Relaxed crystal structures

GdPtIn (P-62m), relaxed in PBE:
{"group": "P-62m", "cell": {"a": 7.66, "c": 3.995}, "sites": [["Gd", "3f", 0.4084, 0, 0], ["Pt", "1a", 0, 0, 0], ["Pt", "2d", "1/3", "2/3", 0.5], ["In", "3g", 0.7436, 0, 0.5]]}

Gd6CoTe2 (P-62m), relaxed in PBE:
{"group": "P-62m", "cell": {"a": 8.491, "c": 3.948}, "sites": [["Gd", "3f", 0.4041, 0, 0], ["Co", "1a", 0, 0, 0], ["Te", "2d", "1/3", "2/3", 0.5], ["Gd", "3g", 0.7657, 0, 0.5]]}

GdPtSb (P-62m), relaxed in PBE:
{"group": "P-62m", "cell": {"a": 7.526, "c": 4.229}, "sites": [["Gd", "3f", 0.3913, 0, 0], ["Pt", "1a", 0, 0, 0], ["Pt", "2d", "1/3", "2/3", 0.5], ["Sb", "3g", 0.7261, 0, 0.5]]}

Gd4Pt5 (P-62m), relaxed in PBE:
{"group": "P-62m", "cell": {"a": 7.843, "c": 3.681}, "sites": [["Gd", "3f", 0.4255, 0, 0], ["Gd", "1a", 0, 0, 0], ["Pt", "2d", "1/3", "2/3", 0.5], ["Pt", "3g", 0.7217, 0, 0.5]]}

Gd4Pt3Sb2 (Amm2), relaxed in PBE:
{"group": "Amm2", "cell": {"a": 3.8, "b": 11.263, "c": 10.315}, "sites": [["Gd", "2a", 0, 0, 0], ["Gd", "2a", 0, 0, 0.3686], ["Gd", "4d", 0, 0.1798, 0.6809], ["Pt", "2b", 0.5, 0, 0.5941], ["Pt", "4e", 0.5, 0.1224, 0.1803], ["Sb", "4e", 0.5, 0.2471, 0.9301]]}

GdAsTe (P-62m), relaxed in PBE:
{"group": "P-62m", "cell": {"a": 8.01, "c": 4.23}, "sites": [["Te", "3f", 0.413, 0, 0], ["Gd", "1a", 0, 0, 0], ["Gd", "2d", "1/3", "2/3", 0.5], ["As", "3g", 0.7408, 0, 0.5]]}

Gd3RhPt2Sn3 (P-62m), relaxed in PBE:
{"group": "P-62m", "cell": {"a": 7.601, "c": 3.981}, "sites": [["Gd", "3f", 0.408, 0, 0], ["Rh", "1a", 0, 0, 0], ["Pt", "2d", "1/3", "2/3", 0.5], ["Sn", "3g", 0.7462, 0, 0.5]]}
